Relaxed crystal structures

Cs2MgMnF6 (P4/mmm), relaxed in r2SCAN+U:
{"group": "P4/mmm", "cell": {"a": 6.018, "c": 4.269}, "sites": [["Cs", "2e", 0, 0.5, 0.5], ["Mn", "1a", 0, 0, 0], ["Mg", "1c", 0.5, 0.5, 0], ["F", "1b", 0, 0, 0.5], ["F", "1d", 0.5, 0.5, 0.5], ["F", "4j", 0.2587, 0.2587, 0]]}

Rb2MgMnF6 (P4/mmm), relaxed in r2SCAN+U:
{"group": "P4/mmm", "cell": {"a": 5.862, "c": 4.16}, "sites": [["Rb", "2e", 0, 0.5, 0.5], ["Mn", "1a", 0, 0, 0], ["Mg", "1c", 0.5, 0.5, 0], ["F", "1b", 0, 0, 0.5], ["F", "1d", 0.5, 0.5, 0.5], ["F", "4j", 0.2585, 0.2585, 0]]}

NaMnF3 (Cmcm), relaxed in r2SCAN+U:
{"group": "Cmcm", "cell": {"a": 3.14, "b": 10.25, "c": 7.627}, "sites": [["Na", "4c", 0, 0.2539, 0.25], ["Mn", "4a", 0, 0, 0], ["F", "4c", 0, 0.9144, 0.25], ["F", "8f", 0, 0.6324, 0.0648]]}

Cs2MgMnF6 (R3m), relaxed in r2SCAN+U:
{"group": "R3m", "cell": {"a": 6.208, "c": 29.86}, "sites": [["Cs", "3a", 0, 0, 0.127], ["Cs", "3a", 0, 0, 0.8668], ["Cs", "3a", 0, 0, 0.2817], ["Cs", "3a", 0, 0, 0.7137], ["Mn", "3a", 0, 0, 0.0001], ["Mn", "3a", 0, 0, 0.5909], ["Mg", "3a", 0, 0, 0.4965], ["Mg", "3a", 0, 0, 0.4052], ["F", "9b", 0.1384, 0.8616, 0.4526], ["F", "9b", 0.8581, 0.1419, 0.5389], ["F", "9b", 0.1697, 0.8303, 0.6254], ["F", "9b", 0.8391, 0.1609, 0.3716]]}

Cs2MgMnF6 (P-6m2), relaxed in r2SCAN+U:
{"group": "P-6m2", "cell": {"a": 6.172, "c": 10.021}, "sites": [["Cs", "1e", "2/3", "1/3", 0], ["Cs", "1d", "1/3", "2/3", 0.5], ["Cs", "2g", 0, 0, 0.2458], ["Mg", "2h", "1/3", "2/3", 0.1367], ["Mn", "2i", "2/3", "1/3", 0.3534], ["F", "3j", 0.1943, 0.8057, 0], ["F", "3k", 0.8122, 0.1878, 0.5], ["F", "6n", 0.4931, 0.5069, 0.2439]]}
